Relaxed structures from a DFT study of these cases:
- bis(2,4-dimethylpentadienyl)ruthenium adsorbed on a full inhibitor layer of acetic acid (bound by AcOH → C2H3O2* + ½ H2; 7.6 per nm²) on bare Ru(0001)
- the reaction Ru(dmpd)2 → C14H21Ru* + H* (by C-H scission; Ru(dmpd)2 = bis(2,4-dimethylpentadienyl)ruthenium) at a full inhibitor layer of acetic acid (bound by AcOH → C2H3O2* + ½ H2; 7.6 per nm²) on bare Ru(0001)
- the reaction [C2H3O2]* + Ru(dmpd)2 → dmpd* + [C2H3O2]Ru(dmpd)* (Ru(dmpd)2 = bis(2,4-dimethylpentadienyl)ruthenium) at a full inhibitor layer of acetic acid (bound by AcOH → C2H3O2* + ½ H2; 7.6 per nm²) on bare Ru(0001)
- bis(2,4-dimethylpentadienyl)ruthenium adsorbed on a full inhibitor layer of acetic acid (bound by AcOH → C2H3O2* + ½ H2; 7.6 per nm²), less one molecule per cell, on bare Ru(0001)
- the reaction Ru(dmpd)2 → C14H21Ru* + H* (by C-H scission; Ru(dmpd)2 = bis(2,4-dimethylpentadienyl)ruthenium) at a full inhibitor layer of acetic acid (bound by AcOH → C2H3O2* + ½ H2; 7.6 per nm²), less one molecule per cell, on bare Ru(0001)
- the reaction [C2H3O2]* + Ru(dmpd)2 → dmpd* + [C2H3O2]Ru(dmpd)* (Ru(dmpd)2 = bis(2,4-dimethylpentadienyl)ruthenium) at a full inhibitor layer of acetic acid (bound by AcOH → C2H3O2* + ½ H2; 7.6 per nm²), less one molecule per cell, on bare Ru(0001)

They can include metastable forms and reference structures, such as a clean host or a free molecule. Learned potentials proposed many of the starting structures, and made any amorphous part.

A slab (C38H58O24Ru101), relaxed in r2SCAN+rVV10 with the first 50 atoms held:
221
Lattice="13.485 0 0 -6.7425 11.6784 0 0 0 32.5" pbc="T T F"
Ru 0 1.557 6
Ru 2.697 1.557 6
Ru 5.394 1.557 6
Ru 8.091 1.557 6
Ru 10.788 1.557 6
Ru -1.349 3.893 6
Ru 1.348 3.893 6
Ru 4.045 3.893 6
Ru 6.742 3.893 6
Ru 9.439 3.893 6
Ru -2.697 6.229 6
Ru 0 6.229 6
Ru 2.697 6.229 6
Ru 5.394 6.229 6
Ru 8.091 6.229 6
Ru -4.046 8.564 6
Ru -1.349 8.564 6
Ru 1.348 8.564 6
Ru 4.045 8.564 6
Ru 6.742 8.564 6
Ru -5.394 10.9 6
Ru -2.697 10.9 6
Ru 0 10.9 6
Ru 2.697 10.9 6
Ru 5.394 10.9 6
Ru 1.348 0.779 8.126
Ru 4.045 0.779 8.126
Ru 6.742 0.779 8.126
Ru 9.439 0.779 8.126
Ru 12.136 0.779 8.126
Ru 0 3.114 8.126
Ru 2.697 3.114 8.126
Ru 5.394 3.114 8.126
Ru 8.091 3.114 8.126
Ru 10.788 3.114 8.126
Ru -1.349 5.45 8.126
Ru 1.348 5.45 8.126
Ru 4.045 5.45 8.126
Ru 6.742 5.45 8.126
Ru 9.439 5.45 8.126
Ru -2.697 7.786 8.126
Ru 0 7.786 8.126
Ru 2.697 7.786 8.126
Ru 5.394 7.786 8.126
Ru 8.091 7.786 8.126
Ru -4.046 10.121 8.126
Ru -1.349 10.121 8.126
Ru 1.348 10.121 8.126
Ru 4.045 10.121 8.126
Ru 6.742 10.121 8.126
Ru 0.004 1.562 10.247
Ru 4.05 3.889 10.248
Ru 2.688 6.224 10.243
Ru 5.388 6.223 10.248
Ru 4.045 8.569 10.243
Ru 5.399 10.907 10.249
Ru 2.701 1.552 10.254
Ru 5.4 1.555 10.258
Ru 8.089 1.556 10.254
Ru 10.793 1.561 10.258
Ru -1.348 3.893 10.256
Ru 1.351 3.896 10.253
Ru 6.747 3.895 10.261
Ru 9.442 3.888 10.266
Ru -2.705 6.229 10.252
Ru -0.004 6.231 10.252
Ru 8.091 6.221 10.254
Ru -4.044 8.558 10.254
Ru -1.35 8.566 10.257
Ru 1.35 8.566 10.251
Ru 6.748 8.566 10.25
Ru -5.403 10.895 10.258
Ru -2.695 10.898 10.259
Ru -0.005 10.898 10.259
Ru 2.696 10.903 10.255
Ru 5.393 7.782 12.234
Ru 1.353 0.75 12.286
Ru 4.074 0.792 12.296
Ru 6.776 0.751 12.3
Ru 9.485 0.796 12.299
Ru 12.143 0.779 12.287
Ru 0.038 3.114 12.293
Ru 2.68 3.118 12.288
Ru 5.395 3.09 12.296
Ru 8.098 3.122 12.301
Ru 10.824 3.14 12.308
Ru -1.37 5.446 12.284
Ru 4.038 5.445 12.272
Ru 9.399 5.441 12.309
Ru 1.336 5.481 12.294
Ru 6.684 5.471 12.307
Ru -2.693 7.795 12.297
Ru 0.023 7.774 12.288
Ru 2.734 7.802 12.279
Ru 8.082 7.785 12.284
Ru -4.064 10.143 12.297
Ru -1.367 10.094 12.308
Ru 1.337 10.134 12.293
Ru 4.046 10.103 12.28
Ru 6.725 10.076 12.303
O 1.401 0.575 14.343
O 12.013 0.756 14.329
O -1.451 5.335 14.34
O 4.109 5.456 14.323
O 0.181 7.644 14.345
O 7.945 7.852 14.337
O -2.632 7.953 14.346
O 6.958 0.573 14.36
O 4.226 0.937 14.364
O 9.767 0.85 14.358
O 5.339 2.885 14.362
O 0.265 3.1 14.354
O 2.506 3.141 14.352
O 8.131 3.299 14.351
O 11.014 3.342 14.397
O 9.14 5.31 14.376
O 6.343 5.598 14.418
O 1.298 5.701 14.364
O 3.003 7.928 14.357
O 6.651 9.687 14.387
O -1.484 9.887 14.374
O 4.019 9.92 14.355
O -4.167 10.349 14.38
O 1.281 10.28 14.363
C 10.901 0.83 14.917
C 4.844 1.877 14.933
C 1.386 3.107 14.929
C -1.934 4.343 14.944
C 8.561 4.334 14.93
C 5.201 5.481 14.945
C 0.794 6.709 14.925
C 7.256 8.719 14.932
C -2.084 8.926 14.931
C 3.545 8.911 14.934
C -4.746 11.32 14.94
C 0.793 11.291 14.936
C 10.936 0.881 16.411
C 5.01 1.782 16.424
C 1.385 3.108 16.429
C -1.866 4.402 16.443
C 8.38 4.368 16.422
C 5.092 5.353 16.441
C 0.921 6.819 16.418
C 7.105 8.538 16.417
C 3.658 8.846 16.432
C -2.132 8.919 16.432
C 0.899 11.339 16.433
C -4.752 11.378 16.44
H 6.333 7.786 16.58
H 4.978 0.741 16.735
H 11.863 1.343 16.746
H 5.963 2.225 16.708
H 7.363 4.064 16.653
H 5.132 4.292 16.679
H -0.824 4.493 16.74
H 3.871 7.826 16.747
H 0.941 7.869 16.703
H 1.871 10.961 16.736
H 1.011 0.039 16.778
H 2.732 0.431 16.759
H 7.519 0.679 16.793
H 10.072 1.42 16.797
H 2.242 2.561 16.812
H 0.467 2.67 16.811
H 1.463 4.142 16.771
H -2.397 5.294 16.78
H 8.58 5.363 16.815
H 4.127 5.729 16.774
H 1.829 6.322 16.756
H 8.033 8.156 16.841
H -2.99 8.341 16.773
H -1.223 8.443 16.804
H 4.432 9.518 16.793
H -2.176 9.937 16.815
H 4.168 11.542 16.802
H 4.21 2.33 16.925
H 11.198 3.513 16.902
H 9.054 3.644 16.882
H 0.057 6.351 16.893
H 2.702 9.129 16.872
H 6.798 9.458 16.904
H -4.505 10.416 16.877
H 0.124 10.702 16.865
H 5.91 5.848 16.959
H 0.029 1.097 18.533
H 6.168 11.063 18.541
H 2.517 10.424 19.048
H -2.015 4.136 19.343
C -0.165 1.702 19.406
C 5.546 10.771 19.374
H 0.61 2.44 19.598
H 5.544 9.699 19.551
C 4.301 11.426 19.641
C 10.922 1.159 19.747
C 11.998 2.1 19.751
C 3.084 10.605 19.968
H 9.951 1.533 20.064
C -1.777 3.505 20.206
H 3.368 9.632 20.369
H -0.899 3.938 20.688
H 2.418 11.1 20.676
H 10.868 3.55 20.901
Ru 12.583 0.448 21.042
H -4.836 11.615 21.195
H 2.146 2.242 21.353
C -5.709 11.563 21.84
H 0.99 3.27 22.221
C 1.547 2.333 22.259
C 0.655 1.132 22.431
H -5.782 10.635 22.385
H 4.289 10.191 22.502
C 5.206 10.76 22.628
H 9.639 0.416 22.918
H 6.035 10.164 22.983
C 11.779 0.429 23.054
C -0.607 1.344 23.05
H 2.242 2.388 23.103
H 10.319 2.019 23.25
H -0.826 2.366 23.351
C 10.425 0.952 23.451
H 10.258 0.789 24.52

A slab (C38H58O24Ru101), relaxed in r2SCAN+rVV10 with the first 50 atoms held:
221
Lattice="13.485 0 0 -6.7425 11.6784 0 0 0 32.5" pbc="T T F"
Ru 0 1.557 6
Ru 2.697 1.557 6
Ru 5.394 1.557 6
Ru 8.091 1.557 6
Ru 10.788 1.557 6
Ru -1.349 3.893 6
Ru 1.348 3.893 6
Ru 4.045 3.893 6
Ru 6.742 3.893 6
Ru 9.439 3.893 6
Ru -2.697 6.229 6
Ru 0 6.229 6
Ru 2.697 6.229 6
Ru 5.394 6.229 6
Ru 8.091 6.229 6
Ru -4.046 8.564 6
Ru -1.349 8.564 6
Ru 1.348 8.564 6
Ru 4.045 8.564 6
Ru 6.742 8.564 6
Ru -5.394 10.9 6
Ru -2.697 10.9 6
Ru 0 10.9 6
Ru 2.697 10.9 6
Ru 5.394 10.9 6
Ru 1.348 0.779 8.126
Ru 4.045 0.779 8.126
Ru 6.742 0.779 8.126
Ru 9.439 0.779 8.126
Ru 12.136 0.779 8.126
Ru 0 3.114 8.126
Ru 2.697 3.114 8.126
Ru 5.394 3.114 8.126
Ru 8.091 3.114 8.126
Ru 10.788 3.114 8.126
Ru -1.349 5.45 8.126
Ru 1.348 5.45 8.126
Ru 4.045 5.45 8.126
Ru 6.742 5.45 8.126
Ru 9.439 5.45 8.126
Ru -2.697 7.786 8.126
Ru 0 7.786 8.126
Ru 2.697 7.786 8.126
Ru 5.394 7.786 8.126
Ru 8.091 7.786 8.126
Ru -4.046 10.121 8.126
Ru -1.349 10.121 8.126
Ru 1.348 10.121 8.126
Ru 4.045 10.121 8.126
Ru 6.742 10.121 8.126
Ru 0.004 1.562 10.248
Ru 4.05 3.889 10.249
Ru 2.688 6.224 10.244
Ru 5.388 6.223 10.248
Ru 4.044 8.569 10.243
Ru 2.701 1.553 10.255
Ru 5.399 1.556 10.258
Ru 8.089 1.557 10.253
Ru 10.794 1.562 10.258
Ru -1.348 3.893 10.256
Ru 1.351 3.897 10.254
Ru 6.747 3.894 10.261
Ru 9.442 3.888 10.267
Ru -2.705 6.229 10.251
Ru -0.003 6.23 10.252
Ru 8.091 6.221 10.253
Ru -4.044 8.558 10.253
Ru -1.35 8.567 10.257
Ru 1.35 8.566 10.252
Ru 6.748 8.566 10.25
Ru -5.403 10.895 10.259
Ru -2.695 10.898 10.259
Ru -0.005 10.898 10.259
Ru 2.696 10.903 10.254
Ru 5.4 10.907 10.25
Ru 5.393 7.782 12.235
Ru 1.352 0.749 12.286
Ru 4.073 0.791 12.297
Ru 6.775 0.752 12.298
Ru 9.483 0.796 12.296
Ru 12.142 0.779 12.29
Ru 0.037 3.113 12.293
Ru 2.679 3.119 12.291
Ru 5.395 3.09 12.296
Ru 8.097 3.122 12.301
Ru 10.823 3.141 12.31
Ru -1.37 5.447 12.282
Ru 4.038 5.444 12.274
Ru 9.4 5.441 12.309
Ru 1.336 5.482 12.295
Ru 6.684 5.471 12.306
Ru -2.693 7.795 12.297
Ru 0.024 7.775 12.288
Ru 2.734 7.803 12.282
Ru 8.084 7.784 12.281
Ru -4.064 10.143 12.296
Ru -1.367 10.095 12.307
Ru 1.337 10.135 12.294
Ru 4.046 10.105 12.278
Ru 6.726 10.075 12.306
O 1.399 0.573 14.343
O 12.006 0.758 14.339
O -1.449 5.34 14.336
O 4.11 5.455 14.324
O 0.186 7.647 14.344
O 7.958 7.846 14.33
O -2.628 7.953 14.348
O 4.021 9.93 14.347
O 6.953 0.574 14.354
O 4.224 0.939 14.366
O 9.759 0.85 14.351
O 5.337 2.887 14.362
O 0.259 3.099 14.354
O 2.5 3.14 14.361
O 8.131 3.301 14.352
O 11.014 3.348 14.4
O 9.14 5.311 14.374
O 6.344 5.602 14.417
O 1.301 5.703 14.366
O 3.015 7.933 14.365
O 6.654 9.674 14.394
O -1.482 9.888 14.372
O -4.165 10.349 14.38
O 1.281 10.284 14.366
C 10.889 0.832 14.917
C 4.841 1.88 14.934
C 1.379 3.102 14.932
C 8.558 4.337 14.93
C -1.932 4.35 14.944
C 5.202 5.484 14.946
C 0.803 6.714 14.925
C 7.275 8.712 14.933
C -2.075 8.924 14.931
C 3.561 8.919 14.934
C -4.745 11.319 14.939
C 0.785 11.293 14.936
C 10.895 0.904 16.412
C 5.001 1.792 16.426
C 1.368 3.095 16.434
C -1.858 4.42 16.442
C 8.377 4.376 16.421
C 5.097 5.359 16.441
C 0.94 6.836 16.417
C 7.159 8.534 16.421
C -2.104 8.917 16.432
C 3.71 8.863 16.43
C -4.748 11.383 16.439
C 0.866 11.351 16.433
H 6.407 7.766 16.606
H 4.939 0.755 16.748
H 10.085 1.554 16.742
H 5.965 2.21 16.711
H 7.373 4.038 16.658
H 5.143 4.298 16.682
H -0.819 4.556 16.73
H 3.918 7.843 16.748
H 1.015 7.888 16.684
H 1.009 0.021 16.779
H 2.72 0.454 16.752
H 7.61 0.706 16.77
H 11.855 1.271 16.769
H 0.45 2.639 16.8
H 2.231 2.561 16.82
H 1.423 4.127 16.783
H -2.419 5.294 16.778
H 8.544 5.381 16.806
H 4.131 5.732 16.775
H 1.822 6.299 16.76
H 8.105 8.172 16.822
H -2.897 8.262 16.79
H -1.145 8.542 16.794
H 4.503 9.53 16.755
H -2.241 9.93 16.808
H 1.766 10.852 16.779
H 3.98 11.592 16.833
H 4.215 2.367 16.919
H 11.241 3.521 16.912
H 9.078 3.684 16.889
H 0.052 6.424 16.9
H 2.775 9.167 16.902
H 6.849 9.45 16.914
H -4.479 10.428 16.88
H -0.001 10.837 16.854
H 5.914 5.858 16.956
H 5.898 11.217 18.2
H 0.564 1.29 18.85
H 9.217 0.807 18.863
H 10.42 2.179 18.936
H 5.623 9.741 19.207
C 5.789 10.808 19.2
H -1.335 2.542 19.332
H 2.061 10.815 19.411
H 1.826 0.295 19.553
C 9.26 0.089 19.667
C 11.212 2.105 19.667
C 0.875 0.793 19.768
C 6.602 11.444 20.192
H 1.054 1.549 20.535
Ru 11.216 0.123 20.611
H 4.81 9.053 20.698
C 9.09 0.481 21.034
C 10.932 2.23 21.055
C 4.427 9.763 21.417
C 9.836 1.525 21.643
H -0.65 3.071 21.572
H 1.38 10.316 21.57
C 6.397 11.265 21.585
H 7.187 0.086 21.911
H 3.535 9.417 21.932
C 1.454 11.342 21.929
C -1.671 3.053 21.954
H -2.024 4.089 21.978
H 0.253 0.215 22.241
C 5.305 10.571 22.193
H 9.704 1.643 22.716
H 11.828 2.676 22.977
H 1.794 11.33 22.966
C 5.07 10.777 23.665
H 4.008 10.694 23.897
H 12.171 0.072 24.007
H 5.588 10.003 24.241

A slab (C36H55O22Ru101), relaxed in r2SCAN+rVV10 with the first 50 atoms held:
214
Lattice="13.485 0 0 -6.7425 11.6784 0 0 0 30" pbc="T T F"
Ru 0 1.557 6
Ru 2.697 1.557 6
Ru 5.394 1.557 6
Ru 8.091 1.557 6
Ru 10.788 1.557 6
Ru -1.349 3.893 6
Ru 1.348 3.893 6
Ru 4.045 3.893 6
Ru 6.742 3.893 6
Ru 9.439 3.893 6
Ru -2.697 6.229 6
Ru 0 6.229 6
Ru 2.697 6.229 6
Ru 5.394 6.229 6
Ru 8.091 6.229 6
Ru -4.046 8.564 6
Ru -1.349 8.564 6
Ru 1.348 8.564 6
Ru 4.045 8.564 6
Ru 6.742 8.564 6
Ru -5.394 10.9 6
Ru -2.697 10.9 6
Ru 0 10.9 6
Ru 2.697 10.9 6
Ru 5.394 10.9 6
Ru 1.348 0.779 8.126
Ru 4.045 0.779 8.126
Ru 6.742 0.779 8.126
Ru 9.439 0.779 8.126
Ru 12.136 0.779 8.126
Ru 0 3.114 8.126
Ru 2.697 3.114 8.126
Ru 5.394 3.114 8.126
Ru 8.091 3.114 8.126
Ru 10.788 3.114 8.126
Ru -1.349 5.45 8.126
Ru 1.348 5.45 8.126
Ru 4.045 5.45 8.126
Ru 6.742 5.45 8.126
Ru 9.439 5.45 8.126
Ru -2.697 7.786 8.126
Ru 0 7.786 8.126
Ru 2.697 7.786 8.126
Ru 5.394 7.786 8.126
Ru 8.091 7.786 8.126
Ru -4.046 10.121 8.126
Ru -1.349 10.121 8.126
Ru 1.348 10.121 8.126
Ru 4.045 10.121 8.126
Ru 6.742 10.121 8.126
Ru 0.005 1.562 10.249
Ru 2.69 6.225 10.25
Ru 5.388 6.225 10.249
Ru -4.046 8.557 10.248
Ru 4.048 8.564 10.242
Ru 6.746 8.562 10.244
Ru -5.394 10.899 10.245
Ru 5.397 10.907 10.24
Ru 2.701 1.554 10.259
Ru 5.399 1.554 10.261
Ru 8.09 1.555 10.257
Ru 10.79 1.561 10.261
Ru -1.349 3.892 10.258
Ru 1.351 3.897 10.256
Ru 4.051 3.89 10.254
Ru 6.746 3.896 10.261
Ru 9.439 3.89 10.267
Ru -2.704 6.227 10.252
Ru -0.003 6.23 10.254
Ru 8.088 6.227 10.256
Ru -1.351 8.565 10.258
Ru 1.351 8.567 10.254
Ru -2.7 10.895 10.259
Ru -0.004 10.898 10.261
Ru 2.698 10.903 10.258
Ru 5.429 7.802 12.246
Ru 1.35 0.737 12.292
Ru 6.772 0.749 12.303
Ru 4.064 0.783 12.304
Ru 9.483 0.79 12.308
Ru 12.14 0.775 12.288
Ru 0.035 3.11 12.295
Ru 2.677 3.121 12.292
Ru 5.392 3.083 12.302
Ru 8.095 3.123 12.297
Ru 10.818 3.141 12.311
Ru -1.371 5.445 12.284
Ru 1.338 5.481 12.302
Ru 4.047 5.45 12.287
Ru 6.689 5.489 12.314
Ru 9.393 5.451 12.313
Ru -2.706 7.791 12.296
Ru 0.025 7.774 12.289
Ru 2.739 7.806 12.287
Ru 8.066 7.795 12.272
Ru -4.096 10.113 12.294
Ru -1.378 10.095 12.305
Ru 1.342 10.134 12.3
Ru 4.075 10.093 12.284
Ru 6.73 10.088 12.25
O 12.009 0.739 14.345
O 8.131 3.302 14.337
O -1.452 5.332 14.337
O 4.15 5.478 14.345
O 0.174 7.64 14.344
O 1.321 0.468 14.366
O 6.929 0.558 14.358
O 9.764 0.823 14.377
O 4.176 0.924 14.377
O 5.305 2.87 14.365
O 0.249 3.069 14.36
O 2.487 3.119 14.357
O 11.007 3.341 14.406
O 9.119 5.325 14.393
O 6.384 5.643 14.414
O 1.296 5.699 14.374
O -2.647 7.939 14.352
O 2.997 7.954 14.367
O -1.529 9.891 14.363
O 4.179 9.856 14.359
O -4.394 10.156 14.373
O 1.284 10.28 14.379
C 10.897 0.799 14.934
C 4.76 1.889 14.942
C 1.37 3.044 14.934
C -1.924 4.337 14.946
C 8.55 4.331 14.932
C 0.778 6.702 14.932
C -2.076 8.904 14.931
C 3.624 8.882 14.94
C -4.974 11.122 14.945
C 0.736 11.265 14.944
C 5.245 5.543 14.959
C 10.924 0.819 16.436
C 4.819 1.888 16.444
C 1.388 2.916 16.43
C 8.379 4.317 16.422
C -1.814 4.396 16.443
C 0.871 6.818 16.427
C 3.771 8.824 16.432
C -2.045 8.891 16.429
C -5.173 11.019 16.431
C 0.717 11.305 16.444
C 5.184 5.511 16.46
H 2.086 2.131 16.71
H 7.436 3.831 16.659
H -0.775 4.584 16.706
H 1.175 7.833 16.68
H 4.748 9.212 16.717
H -5.165 9.977 16.744
H -6.11 11.499 16.713
H 7.941 0.546 16.78
H 4.45 0.945 16.845
H 11.9 1.152 16.786
H 10.135 1.468 16.814
H 5.85 2.046 16.758
H 0.397 2.678 16.809
H 4.213 2.71 16.825
H 5.492 4.522 16.794
H -2.409 5.24 16.8
H 8.411 5.321 16.837
H 4.164 5.686 16.795
H 1.584 6.101 16.829
H 3.643 7.809 16.798
H -2.426 7.947 16.81
H -1.022 9.055 16.765
H -2.666 9.706 16.806
H -0.319 11.322 16.78
H 4 11.487 16.806
H 11.336 3.476 16.913
H 9.177 3.714 16.859
H 1.739 3.854 16.867
H 5.868 6.235 16.901
H -0.115 6.649 16.862
H 3.009 9.458 16.89
H 1.22 10.44 16.869
H -4.355 11.535 16.941
H 8.564 7.582 17.475
H 6.813 8.149 17.645
H -3.7 6.546 18.313
C 9.059 7.349 18.409
C 6.461 8.341 18.649
H 5.382 8.28 18.744
H 7.183 4.737 18.977
H 9.472 4.409 19.155
C -4.065 8.373 19.331
H -2.009 8.972 19.34
C 7.076 9.335 19.475
H 6.051 11.195 19.615
C -5.011 9.369 19.725
C 7.082 5.242 19.932
H -2.298 7.388 20.044
C -2.701 8.398 19.965
Ru 7.688 7.32 20.104
C 9.498 4.539 20.236
C 6.21 10.305 20.232
H 6.117 5.098 20.393
H 5.229 9.872 20.431
H 10.433 5.03 20.511
H -4.675 10.094 20.463
H 9.497 3.54 20.683
C 8.283 5.293 20.709
H -2.715 8.849 20.959
H 6.654 10.625 21.176
H 5.594 6.34 21.633
C 6.207 7.225 21.719
C 8.442 6.148 21.833
H 5.644 8.119 21.974
H 9.439 6.19 22.264
C 7.522 7.156 22.26
H 7.512 9.142 23.071
C 8.008 8.187 23.244
H -4.398 8.337 23.183
H 7.766 7.877 24.265

A slab (C36H55O22Ru101), relaxed in r2SCAN+rVV10 with the first 50 atoms held:
214
Lattice="13.485 0 0 -6.7425 11.6784 0 0 0 30" pbc="T T F"
Ru 0 1.557 6
Ru 2.697 1.557 6
Ru 5.394 1.557 6
Ru 8.091 1.557 6
Ru 10.788 1.557 6
Ru -1.349 3.893 6
Ru 1.348 3.893 6
Ru 4.045 3.893 6
Ru 6.742 3.893 6
Ru 9.439 3.893 6
Ru -2.697 6.229 6
Ru 0 6.229 6
Ru 2.697 6.229 6
Ru 5.394 6.229 6
Ru 8.091 6.229 6
Ru -4.046 8.564 6
Ru -1.349 8.564 6
Ru 1.348 8.564 6
Ru 4.045 8.564 6
Ru 6.742 8.564 6
Ru -5.394 10.9 6
Ru -2.697 10.9 6
Ru 0 10.9 6
Ru 2.697 10.9 6
Ru 5.394 10.9 6
Ru 1.348 0.779 8.126
Ru 4.045 0.779 8.126
Ru 6.742 0.779 8.126
Ru 9.439 0.779 8.126
Ru 12.136 0.779 8.126
Ru 0 3.114 8.126
Ru 2.697 3.114 8.126
Ru 5.394 3.114 8.126
Ru 8.091 3.114 8.126
Ru 10.788 3.114 8.126
Ru -1.349 5.45 8.126
Ru 1.348 5.45 8.126
Ru 4.045 5.45 8.126
Ru 6.742 5.45 8.126
Ru 9.439 5.45 8.126
Ru -2.697 7.786 8.126
Ru 0 7.786 8.126
Ru 2.697 7.786 8.126
Ru 5.394 7.786 8.126
Ru 8.091 7.786 8.126
Ru -4.046 10.121 8.126
Ru -1.349 10.121 8.126
Ru 1.348 10.121 8.126
Ru 4.045 10.121 8.126
Ru 6.742 10.121 8.126
Ru 0.005 1.562 10.249
Ru 2.69 6.225 10.25
Ru 5.387 6.225 10.248
Ru -4.045 8.557 10.248
Ru 4.048 8.565 10.242
Ru 6.746 8.562 10.244
Ru -5.395 10.899 10.245
Ru 5.397 10.907 10.241
Ru 2.702 1.554 10.26
Ru 5.399 1.553 10.262
Ru 8.09 1.554 10.257
Ru 10.79 1.561 10.262
Ru -1.349 3.892 10.258
Ru 1.351 3.897 10.256
Ru 4.051 3.89 10.254
Ru 6.746 3.895 10.26
Ru 9.44 3.89 10.268
Ru -2.705 6.228 10.252
Ru -0.003 6.23 10.254
Ru 8.088 6.227 10.256
Ru -1.351 8.565 10.258
Ru 1.351 8.567 10.253
Ru -2.7 10.896 10.259
Ru -0.004 10.898 10.261
Ru 2.698 10.903 10.258
Ru 5.428 7.802 12.245
Ru 1.349 0.737 12.293
Ru 6.772 0.749 12.305
Ru 4.065 0.784 12.306
Ru 9.483 0.789 12.308
Ru 12.14 0.775 12.289
Ru 0.035 3.11 12.296
Ru 2.677 3.121 12.292
Ru 5.393 3.084 12.301
Ru 8.096 3.123 12.297
Ru 10.818 3.141 12.312
Ru -1.372 5.445 12.284
Ru 1.337 5.481 12.302
Ru 4.047 5.45 12.287
Ru 6.689 5.489 12.313
Ru 9.393 5.452 12.314
Ru -2.705 7.79 12.297
Ru 0.025 7.774 12.29
Ru 2.739 7.806 12.287
Ru 8.066 7.795 12.272
Ru -4.096 10.114 12.293
Ru -1.378 10.094 12.305
Ru 1.342 10.134 12.299
Ru 4.074 10.093 12.285
Ru 6.729 10.089 12.251
O 12.008 0.74 14.346
O 8.128 3.3 14.336
O -1.453 5.333 14.336
O 4.15 5.479 14.345
O 0.172 7.64 14.345
O 1.323 0.469 14.368
O 6.927 0.553 14.362
O 9.762 0.822 14.377
O 4.178 0.93 14.382
O 5.306 2.876 14.361
O 0.249 3.068 14.36
O 2.487 3.121 14.357
O 11.006 3.342 14.408
O 9.116 5.324 14.396
O 6.383 5.65 14.411
O 1.295 5.699 14.374
O -2.651 7.941 14.354
O 2.996 7.953 14.368
O -1.533 9.893 14.362
O 4.177 9.856 14.36
O -4.392 10.158 14.371
O 1.281 10.274 14.375
C 10.894 0.801 14.934
C 4.76 1.899 14.943
C 1.37 3.043 14.934
C -1.922 4.338 14.946
C 8.542 4.33 14.932
C 0.777 6.702 14.932
C -2.088 8.91 14.932
C 3.621 8.882 14.941
C -4.969 11.124 14.946
C 0.726 11.253 14.944
C 5.245 5.553 14.958
C 10.919 0.828 16.436
C 4.82 1.91 16.444
C 1.388 2.915 16.43
C 8.363 4.322 16.422
C -1.803 4.397 16.443
C 0.871 6.815 16.427
C 3.763 8.83 16.435
C -2.066 8.907 16.43
C -5.159 11.023 16.433
C 0.693 11.272 16.445
C 5.188 5.545 16.459
H 2.114 2.158 16.714
H 7.477 3.741 16.666
H -0.759 4.566 16.697
H 1.171 7.831 16.682
H 4.747 9.202 16.718
H -6.121 11.455 16.712
H 7.975 0.473 16.801
H 11.894 1.163 16.786
H 10.13 1.482 16.808
H 5.858 2.033 16.753
H 0.405 2.642 16.805
H 4.249 2.76 16.817
H 5.572 4.591 16.817
H -2.378 5.253 16.803
H 8.285 5.333 16.814
H 4.158 5.657 16.794
H 1.588 6.102 16.827
H 3.615 7.821 16.808
H -2.554 8.018 16.818
H -1.029 8.948 16.764
H -2.578 9.797 16.801
H -5.097 9.986 16.755
H -0.343 11.351 16.772
H 3.995 11.499 16.812
H 4.419 0.986 16.858
H 11.336 3.483 16.916
H 9.221 3.825 16.874
H 1.702 3.865 16.868
H 5.818 6.329 16.881
H -0.113 6.639 16.864
H 3.014 9.484 16.885
H 1.135 10.369 16.858
H -4.372 11.588 16.937
H 8.522 7.578 17.501
H 6.821 8.277 17.688
H 9.677 6.449 18.315
C 9.014 7.305 18.426
C 6.499 8.492 18.697
H 5.419 8.517 18.806
H 6.972 4.836 19.004
H 9.228 4.333 19.185
C -4.024 8.294 19.347
H -1.93 8.742 19.339
C 7.2 9.431 19.519
H 6.348 11.375 19.691
C -4.887 9.356 19.755
C 6.907 5.345 19.961
H -2.326 7.173 20.025
C -2.655 8.212 19.965
Ru 7.661 7.373 20.136
C 9.266 4.468 20.265
C 6.423 10.463 20.292
H 5.934 5.267 20.421
H 10.234 4.893 20.535
H -4.487 10.051 20.491
H 5.406 10.119 20.484
H 9.196 3.474 20.718
C 8.109 5.308 20.738
H -2.624 8.648 20.965
H 6.894 10.724 21.241
H 5.507 6.544 21.666
C 6.182 7.383 21.756
C 8.332 6.147 21.863
H 5.685 8.314 22.015
H 9.33 6.113 22.292
C 7.489 7.218 22.294
H 7.619 9.195 23.115
H -4.348 8.285 23.211
C 8.051 8.208 23.279
H 7.795 7.909 24.301
